Relaxed structures from a DFT study of CH4 adsorbed on fluorinated anatase TiO2(101), with 5.2 terminal F and 5.2 bridging F per nm²

They can include metastable forms and reference structures, such as a clean host or a free molecule. Learned potentials proposed many of the starting structures, and made any amorphous part.

A slab (CF24H4O84Ti48), relaxed in r2SCAN+rVV10 with the first 42 atoms held:
161
Lattice="11.3252 0 0 0 10.2475 0 0 0 32" pbc="T T F"
F 3.767 3.546 5.002
F 7.538 3.544 5.002
F 11.314 3.545 5
F 1.879 8.669 5.002
F 5.65 8.667 5.001
F 9.429 8.669 5.001
F 3.764 1.224 6.089
F 7.542 1.224 6.09
F 11.317 1.224 6.089
F 1.877 6.347 6.089
F 5.652 6.347 6.089
F 9.429 6.348 6.089
Ti 3.766 3.128 6.697
Ti 7.542 3.128 6.697
Ti 11.317 3.127 6.695
Ti 1.878 8.25 6.697
Ti 5.652 8.25 6.696
Ti 9.428 8.251 6.696
O 1.878 3.411 6.979
O 5.653 3.412 6.982
O 9.428 3.411 6.98
O 3.765 8.535 6.982
O 7.541 8.535 6.98
O 11.316 8.536 6.98
O 3.765 4.921 7.495
O 7.541 4.921 7.494
O 11.316 4.92 7.494
O 1.878 10.044 7.495
O 5.653 10.044 7.493
O 9.428 10.045 7.494
Ti 3.766 0.142 7.724
Ti 7.541 0.141 7.724
Ti 11.317 0.142 7.724
Ti 1.879 5.265 7.725
Ti 5.654 5.265 7.725
Ti 9.43 5.266 7.725
O 3.767 1.957 8.402
O 7.542 1.957 8.403
O 11.316 1.958 8.403
O 1.879 7.081 8.402
O 5.655 7.081 8.403
O 9.43 7.081 8.403
O 1.878 4.925 9.568
O 5.653 4.925 9.568
O 9.429 4.925 9.568
O 3.766 10.049 9.567
O 7.54 10.048 9.567
O 11.316 10.049 9.567
Ti 3.766 1.676 10.265
Ti 7.541 1.676 10.264
Ti 11.316 1.676 10.264
Ti 1.878 6.8 10.265
Ti 5.654 6.8 10.265
Ti 9.429 6.8 10.265
O 1.878 2.019 10.468
O 5.654 2.019 10.468
O 9.429 2.019 10.469
O 3.766 7.143 10.468
O 7.541 7.143 10.468
O 11.316 7.143 10.468
O 3.766 3.509 11.024
O 7.541 3.509 11.024
O 11.316 3.509 11.025
O 1.878 8.633 11.024
O 5.654 8.632 11.025
O 9.429 8.633 11.025
Ti 1.878 3.854 11.222
Ti 5.654 3.855 11.221
Ti 9.428 3.855 11.222
Ti 3.766 8.979 11.221
Ti 7.541 8.979 11.221
Ti 11.316 8.979 11.221
O 3.766 0.589 11.907
O 7.541 0.589 11.907
O 11.316 0.588 11.907
O 1.879 5.713 11.907
O 5.654 5.712 11.907
O 9.429 5.713 11.907
O 1.879 3.556 13.095
O 5.653 3.555 13.094
O 9.428 3.556 13.095
O 3.765 8.679 13.094
O 7.541 8.679 13.094
O 11.316 8.678 13.095
Ti 3.766 0.286 13.774
Ti 7.541 0.286 13.774
Ti 11.316 0.286 13.774
Ti 1.878 5.41 13.774
Ti 5.654 5.41 13.774
Ti 9.429 5.41 13.775
O 1.878 0.634 13.977
O 5.653 0.635 13.976
O 9.428 0.633 13.977
O 3.766 5.758 13.977
O 7.541 5.758 13.977
O 11.316 5.759 13.977
O 3.765 2.122 14.539
O 7.541 2.122 14.539
O 11.316 2.122 14.534
O 1.878 7.246 14.538
O 5.653 7.245 14.537
O 9.429 7.246 14.539
Ti 1.877 2.458 14.749
Ti 5.653 2.459 14.748
Ti 9.429 2.458 14.749
Ti 3.766 7.583 14.748
Ti 7.541 7.583 14.748
Ti 11.316 7.584 14.749
O 1.875 4.347 15.43
O 5.654 4.347 15.429
O 9.432 4.347 15.431
O 3.766 9.47 15.43
O 7.54 9.47 15.429
O 11.316 9.471 15.43
O 1.873 2.189 16.609
O 5.653 2.191 16.609
O 9.433 2.189 16.608
O 3.766 7.314 16.609
O 7.541 7.314 16.609
O 11.316 7.315 16.611
Ti 1.879 4.033 17.261
Ti 5.654 4.034 17.26
Ti 9.429 4.031 17.262
Ti 3.766 9.157 17.261
Ti 7.541 9.157 17.261
Ti 11.315 9.158 17.262
O 3.767 4.368 17.508
O 7.541 4.367 17.509
O 11.316 4.357 17.526
O 1.878 9.49 17.512
O 5.653 9.487 17.513
O 9.428 9.49 17.51
O 3.767 0.755 18.028
O 7.54 0.755 18.026
O 11.315 0.755 18.042
O 1.877 5.878 18.029
O 5.654 5.879 18.033
O 9.43 5.877 18.03
Ti 1.879 1.032 18.33
Ti 5.654 1.035 18.325
Ti 9.428 1.032 18.332
Ti 3.766 6.158 18.326
Ti 7.542 6.158 18.326
Ti 11.316 6.158 18.328
F 1.903 2.936 18.907
F 5.654 2.939 18.907
F 9.405 2.933 18.907
F 3.763 8.062 18.907
F 7.543 8.061 18.907
F 11.315 8.064 18.908
F 1.888 0.604 20.022
F 5.654 0.613 20.019
F 9.411 0.593 20.021
F 3.763 5.733 20.018
F 7.545 5.732 20.019
F 11.317 5.748 20.024
H 0.19 3.094 20.767
C 11.115 2.822 21.741
H 10.064 3.099 21.79
H 11.218 1.75 21.892
H 0.345 3.356 22.51

A slab (CF24H4O84Ti48), relaxed in r2SCAN+rVV10 with the first 42 atoms held:
161
Lattice="11.3252 0 0 0 10.2475 0 0 0 32" pbc="T T F"
F 3.767 3.546 5.002
F 7.538 3.544 5.002
F 11.314 3.545 5
F 1.879 8.669 5.002
F 5.65 8.667 5.001
F 9.429 8.669 5.001
F 3.764 1.224 6.089
F 7.542 1.224 6.09
F 11.317 1.224 6.089
F 1.877 6.347 6.089
F 5.652 6.347 6.089
F 9.429 6.348 6.089
Ti 3.766 3.128 6.697
Ti 7.542 3.128 6.697
Ti 11.317 3.127 6.695
Ti 1.878 8.25 6.697
Ti 5.652 8.25 6.696
Ti 9.428 8.251 6.696
O 1.878 3.411 6.979
O 5.653 3.412 6.982
O 9.428 3.411 6.98
O 3.765 8.535 6.982
O 7.541 8.535 6.98
O 11.316 8.536 6.98
O 3.765 4.921 7.495
O 7.541 4.921 7.494
O 11.316 4.92 7.494
O 1.878 10.044 7.495
O 5.653 10.044 7.493
O 9.428 10.045 7.494
Ti 3.766 0.142 7.724
Ti 7.541 0.141 7.724
Ti 11.317 0.142 7.724
Ti 1.879 5.265 7.725
Ti 5.654 5.265 7.725
Ti 9.43 5.266 7.725
O 3.767 1.957 8.402
O 7.542 1.957 8.403
O 11.316 1.958 8.403
O 1.879 7.081 8.402
O 5.655 7.081 8.403
O 9.43 7.081 8.403
O 1.878 4.925 9.567
O 5.653 4.925 9.568
O 9.429 4.925 9.568
O 3.766 10.049 9.567
O 7.54 10.048 9.567
O 11.316 10.049 9.567
Ti 3.766 1.676 10.265
Ti 7.541 1.676 10.264
Ti 11.316 1.676 10.264
Ti 1.879 6.8 10.265
Ti 5.654 6.8 10.265
Ti 9.429 6.8 10.265
O 1.879 2.019 10.468
O 5.654 2.019 10.468
O 9.429 2.019 10.469
O 3.766 7.143 10.468
O 7.541 7.143 10.468
O 11.316 7.143 10.468
O 3.766 3.509 11.025
O 7.541 3.509 11.026
O 11.316 3.509 11.025
O 1.879 8.633 11.024
O 5.654 8.632 11.025
O 9.429 8.632 11.024
Ti 1.879 3.855 11.222
Ti 5.654 3.854 11.222
Ti 9.429 3.855 11.222
Ti 3.766 8.979 11.221
Ti 7.541 8.978 11.221
Ti 11.317 8.979 11.222
O 3.766 0.589 11.907
O 7.541 0.588 11.906
O 11.316 0.589 11.907
O 1.879 5.712 11.907
O 5.654 5.712 11.907
O 9.428 5.712 11.907
O 1.879 3.555 13.094
O 5.653 3.555 13.095
O 9.429 3.556 13.096
O 3.766 8.679 13.094
O 7.541 8.679 13.095
O 11.316 8.679 13.094
Ti 3.766 0.286 13.775
Ti 7.541 0.286 13.774
Ti 11.316 0.286 13.774
Ti 1.878 5.41 13.775
Ti 5.654 5.409 13.775
Ti 9.428 5.41 13.775
O 1.878 0.635 13.976
O 5.653 0.634 13.976
O 9.429 0.634 13.977
O 3.766 5.757 13.977
O 7.541 5.758 13.977
O 11.316 5.757 13.977
O 3.766 2.121 14.539
O 7.541 2.122 14.535
O 11.316 2.121 14.539
O 1.878 7.245 14.537
O 5.654 7.245 14.538
O 9.428 7.245 14.538
Ti 1.878 2.459 14.749
Ti 5.654 2.458 14.75
Ti 9.428 2.458 14.748
Ti 3.766 7.583 14.748
Ti 7.541 7.583 14.748
Ti 11.316 7.582 14.749
O 1.878 4.346 15.429
O 5.656 4.346 15.431
O 9.426 4.347 15.432
O 3.765 9.47 15.429
O 7.54 9.471 15.43
O 11.318 9.469 15.429
O 1.878 2.191 16.609
O 5.658 2.188 16.61
O 9.424 2.189 16.609
O 3.766 7.314 16.608
O 7.541 7.315 16.61
O 11.316 7.313 16.609
Ti 1.878 4.034 17.262
Ti 5.653 4.032 17.261
Ti 9.427 4.029 17.262
Ti 3.766 9.157 17.261
Ti 7.541 9.158 17.261
Ti 11.316 9.157 17.261
O 3.766 4.365 17.51
O 7.541 4.358 17.525
O 11.316 4.366 17.511
O 1.879 9.487 17.513
O 5.654 9.49 17.511
O 9.428 9.49 17.507
O 3.765 0.754 18.028
O 7.541 0.754 18.043
O 11.317 0.754 18.026
O 1.878 5.878 18.031
O 5.654 5.878 18.028
O 9.427 5.878 18.031
Ti 1.878 1.034 18.326
Ti 5.652 1.032 18.331
Ti 9.429 1.031 18.331
Ti 3.767 6.157 18.325
Ti 7.542 6.159 18.326
Ti 11.314 6.157 18.326
F 1.878 2.938 18.907
F 5.635 2.935 18.908
F 9.448 2.93 18.909
F 3.769 8.061 18.907
F 7.543 8.065 18.907
F 11.312 8.061 18.907
F 1.877 0.612 20.019
F 5.64 0.602 20.022
F 9.447 0.587 20.019
F 3.769 5.733 20.018
F 11.314 5.733 20.02
F 7.537 5.752 20.023
H 7.302 3.205 20.854
H 7.578 1.726 21.804
C 7.741 2.8 21.763
H 8.809 3.008 21.772
H 7.271 3.275 22.621

A slab (CF24H4O84Ti48), relaxed in r2SCAN+rVV10 with the first 42 atoms held:
161
Lattice="11.3252 0 0 0 10.2475 0 0 0 32" pbc="T T F"
F 3.767 3.546 5.002
F 7.538 3.544 5.002
F 11.314 3.545 5
F 1.879 8.669 5.002
F 5.65 8.667 5.001
F 9.429 8.669 5.001
F 3.764 1.224 6.089
F 7.542 1.224 6.09
F 11.317 1.224 6.089
F 1.877 6.347 6.089
F 5.652 6.347 6.089
F 9.429 6.348 6.089
Ti 3.766 3.128 6.697
Ti 7.542 3.128 6.697
Ti 11.317 3.127 6.695
Ti 1.878 8.25 6.697
Ti 5.652 8.25 6.696
Ti 9.428 8.251 6.696
O 1.878 3.411 6.979
O 5.653 3.412 6.982
O 9.428 3.411 6.98
O 3.765 8.535 6.982
O 7.541 8.535 6.98
O 11.316 8.536 6.98
O 3.765 4.921 7.495
O 7.541 4.921 7.494
O 11.316 4.92 7.494
O 1.878 10.044 7.495
O 5.653 10.044 7.493
O 9.428 10.045 7.494
Ti 3.766 0.142 7.724
Ti 7.541 0.141 7.724
Ti 11.317 0.142 7.724
Ti 1.879 5.265 7.725
Ti 5.654 5.265 7.725
Ti 9.43 5.266 7.725
O 3.767 1.957 8.402
O 7.542 1.957 8.403
O 11.316 1.958 8.403
O 1.879 7.081 8.402
O 5.655 7.081 8.403
O 9.43 7.081 8.403
O 1.878 4.925 9.567
O 5.653 4.925 9.568
O 9.429 4.925 9.568
O 3.766 10.049 9.568
O 7.54 10.048 9.567
O 11.316 10.049 9.567
Ti 3.766 1.676 10.265
Ti 7.541 1.676 10.264
Ti 11.316 1.676 10.264
Ti 1.879 6.8 10.265
Ti 5.654 6.8 10.265
Ti 9.429 6.8 10.265
O 1.879 2.019 10.468
O 5.654 2.019 10.468
O 9.429 2.019 10.469
O 3.766 7.143 10.468
O 7.542 7.143 10.468
O 11.317 7.143 10.468
O 3.766 3.509 11.024
O 7.541 3.509 11.025
O 11.316 3.509 11.025
O 1.879 8.632 11.025
O 5.654 8.632 11.025
O 9.429 8.633 11.024
Ti 1.879 3.854 11.222
Ti 5.654 3.854 11.222
Ti 9.429 3.854 11.222
Ti 3.766 8.979 11.222
Ti 7.541 8.979 11.221
Ti 11.316 8.979 11.222
O 3.766 0.589 11.907
O 7.541 0.588 11.907
O 11.317 0.589 11.907
O 1.879 5.712 11.906
O 5.654 5.712 11.907
O 9.429 5.712 11.907
O 1.879 3.555 13.095
O 5.653 3.555 13.094
O 9.429 3.555 13.095
O 3.767 8.68 13.095
O 7.542 8.678 13.094
O 11.316 8.679 13.095
Ti 3.766 0.286 13.775
Ti 7.541 0.286 13.774
Ti 11.317 0.286 13.774
Ti 1.879 5.41 13.774
Ti 5.654 5.41 13.775
Ti 9.429 5.41 13.775
O 1.879 0.635 13.977
O 5.653 0.634 13.977
O 9.429 0.634 13.977
O 3.767 5.757 13.977
O 7.542 5.758 13.976
O 11.316 5.757 13.977
O 3.766 2.122 14.538
O 7.541 2.121 14.537
O 11.316 2.122 14.538
O 1.879 7.245 14.534
O 5.654 7.245 14.539
O 9.43 7.245 14.539
Ti 1.879 2.459 14.749
Ti 5.654 2.459 14.748
Ti 9.429 2.459 14.748
Ti 3.766 7.582 14.749
Ti 7.542 7.583 14.748
Ti 11.317 7.582 14.749
O 1.878 4.347 15.43
O 5.655 4.346 15.429
O 9.428 4.346 15.43
O 3.763 9.47 15.431
O 7.541 9.47 15.429
O 11.319 9.47 15.43
O 1.879 2.191 16.611
O 5.654 2.19 16.609
O 9.428 2.19 16.609
O 3.761 7.312 16.608
O 7.542 7.315 16.609
O 11.322 7.313 16.609
Ti 1.879 4.034 17.262
Ti 5.654 4.033 17.261
Ti 9.429 4.033 17.261
Ti 3.766 9.154 17.262
Ti 7.541 9.158 17.26
Ti 11.316 9.156 17.26
O 3.766 4.366 17.51
O 7.542 4.363 17.513
O 11.317 4.366 17.512
O 1.879 9.481 17.526
O 5.654 9.49 17.509
O 9.428 9.491 17.508
O 3.765 0.753 18.03
O 7.541 0.755 18.032
O 11.317 0.754 18.029
O 1.879 5.878 18.042
O 5.655 5.878 18.026
O 9.428 5.878 18.028
Ti 1.879 1.034 18.328
Ti 5.653 1.034 18.326
Ti 9.429 1.034 18.326
Ti 3.767 6.156 18.332
Ti 7.541 6.158 18.325
Ti 11.315 6.156 18.33
F 1.879 2.94 18.908
F 5.652 2.937 18.907
F 9.431 2.937 18.907
F 3.789 8.056 18.907
F 7.541 8.062 18.907
F 11.292 8.059 18.907
F 1.878 0.624 20.024
F 5.65 0.608 20.019
F 9.432 0.609 20.018
F 3.784 5.716 20.02
F 7.54 5.736 20.019
F 11.307 5.727 20.022
H 1.678 8.218 20.776
C 2.087 7.944 21.746
H 3.138 8.224 21.787
H 1.988 6.872 21.896
H 1.538 8.475 22.521

A slab (CF24H4O84Ti48), relaxed in r2SCAN+rVV10 with the first 42 atoms held:
161
Lattice="11.3252 0 0 0 10.2475 0 0 0 32" pbc="T T F"
F 3.767 3.546 5.002
F 7.538 3.544 5.002
F 11.314 3.545 5
F 1.879 8.669 5.002
F 5.65 8.667 5.001
F 9.429 8.669 5.001
F 3.764 1.224 6.089
F 7.542 1.224 6.09
F 11.317 1.224 6.089
F 1.877 6.347 6.089
F 5.652 6.347 6.089
F 9.429 6.348 6.089
Ti 3.766 3.128 6.697
Ti 7.542 3.128 6.697
Ti 11.317 3.127 6.695
Ti 1.878 8.25 6.697
Ti 5.652 8.25 6.696
Ti 9.428 8.251 6.696
O 1.878 3.411 6.979
O 5.653 3.412 6.982
O 9.428 3.411 6.98
O 3.765 8.535 6.982
O 7.541 8.535 6.98
O 11.316 8.536 6.98
O 3.765 4.921 7.495
O 7.541 4.921 7.494
O 11.316 4.92 7.494
O 1.878 10.044 7.495
O 5.653 10.044 7.493
O 9.428 10.045 7.494
Ti 3.766 0.142 7.724
Ti 7.541 0.141 7.724
Ti 11.317 0.142 7.724
Ti 1.879 5.265 7.725
Ti 5.654 5.265 7.725
Ti 9.43 5.266 7.725
O 3.767 1.957 8.402
O 7.542 1.957 8.403
O 11.316 1.958 8.403
O 1.879 7.081 8.402
O 5.655 7.081 8.403
O 9.43 7.081 8.403
O 1.878 4.925 9.567
O 5.653 4.925 9.568
O 9.429 4.925 9.568
O 3.766 10.049 9.567
O 7.54 10.048 9.567
O 11.316 10.049 9.567
Ti 3.766 1.676 10.264
Ti 7.541 1.676 10.264
Ti 11.316 1.676 10.264
Ti 1.879 6.8 10.265
Ti 5.654 6.8 10.265
Ti 9.429 6.8 10.265
O 1.879 2.019 10.468
O 5.654 2.019 10.468
O 9.429 2.019 10.469
O 3.766 7.143 10.468
O 7.542 7.143 10.468
O 11.317 7.143 10.468
O 3.766 3.509 11.025
O 7.541 3.509 11.025
O 11.316 3.509 11.025
O 1.879 8.633 11.025
O 5.654 8.632 11.025
O 9.429 8.633 11.025
Ti 1.879 3.854 11.222
Ti 5.654 3.855 11.222
Ti 9.429 3.854 11.222
Ti 3.766 8.979 11.222
Ti 7.541 8.979 11.221
Ti 11.316 8.979 11.222
O 3.766 0.589 11.907
O 7.541 0.589 11.907
O 11.317 0.589 11.907
O 1.879 5.712 11.906
O 5.654 5.713 11.907
O 9.429 5.712 11.907
O 1.879 3.555 13.095
O 5.654 3.555 13.095
O 9.429 3.555 13.095
O 3.767 8.68 13.095
O 7.541 8.679 13.094
O 11.316 8.68 13.095
Ti 3.766 0.286 13.774
Ti 7.541 0.286 13.774
Ti 11.317 0.286 13.775
Ti 1.879 5.41 13.774
Ti 5.654 5.41 13.775
Ti 9.429 5.41 13.775
O 1.879 0.635 13.977
O 5.654 0.634 13.977
O 9.429 0.634 13.977
O 3.766 5.758 13.977
O 7.541 5.758 13.976
O 11.316 5.757 13.977
O 3.766 2.122 14.539
O 7.541 2.121 14.537
O 11.317 2.122 14.539
O 1.879 7.246 14.534
O 5.653 7.245 14.539
O 9.429 7.245 14.539
Ti 1.879 2.46 14.749
Ti 5.654 2.459 14.748
Ti 9.429 2.459 14.748
Ti 3.766 7.582 14.749
Ti 7.541 7.583 14.748
Ti 11.317 7.582 14.749
O 1.879 4.347 15.43
O 5.654 4.346 15.43
O 9.428 4.346 15.43
O 3.763 9.47 15.43
O 7.542 9.471 15.429
O 11.32 9.47 15.431
O 1.879 2.191 16.611
O 5.654 2.19 16.609
O 9.429 2.19 16.609
O 3.761 7.313 16.609
O 7.541 7.315 16.609
O 11.321 7.313 16.608
Ti 1.878 4.034 17.262
Ti 5.654 4.033 17.261
Ti 9.429 4.033 17.261
Ti 3.767 9.157 17.261
Ti 7.542 9.158 17.26
Ti 11.317 9.155 17.262
O 3.766 4.367 17.512
O 7.541 4.364 17.513
O 11.316 4.366 17.51
O 1.879 9.481 17.526
O 5.655 9.491 17.508
O 9.429 9.491 17.509
O 3.765 0.754 18.029
O 7.542 0.755 18.033
O 11.318 0.754 18.03
O 1.878 5.879 18.041
O 5.655 5.878 18.029
O 9.428 5.879 18.026
Ti 1.879 1.034 18.328
Ti 5.654 1.034 18.326
Ti 9.43 1.034 18.326
Ti 3.768 6.156 18.33
Ti 7.542 6.159 18.325
Ti 11.316 6.156 18.332
F 1.878 2.941 18.908
F 5.652 2.938 18.908
F 9.431 2.937 18.908
F 3.791 8.06 18.907
F 7.542 8.063 18.907
F 11.293 8.057 18.907
F 1.88 0.625 20.025
F 5.65 0.609 20.019
F 9.433 0.608 20.019
F 3.774 5.729 20.022
F 7.543 5.737 20.019
F 11.3 5.718 20.02
H 2.082 8.219 20.776
C 1.65 7.969 21.743
H 0.6 8.253 21.753
H 1.742 6.9 21.919
H 2.183 8.516 22.517
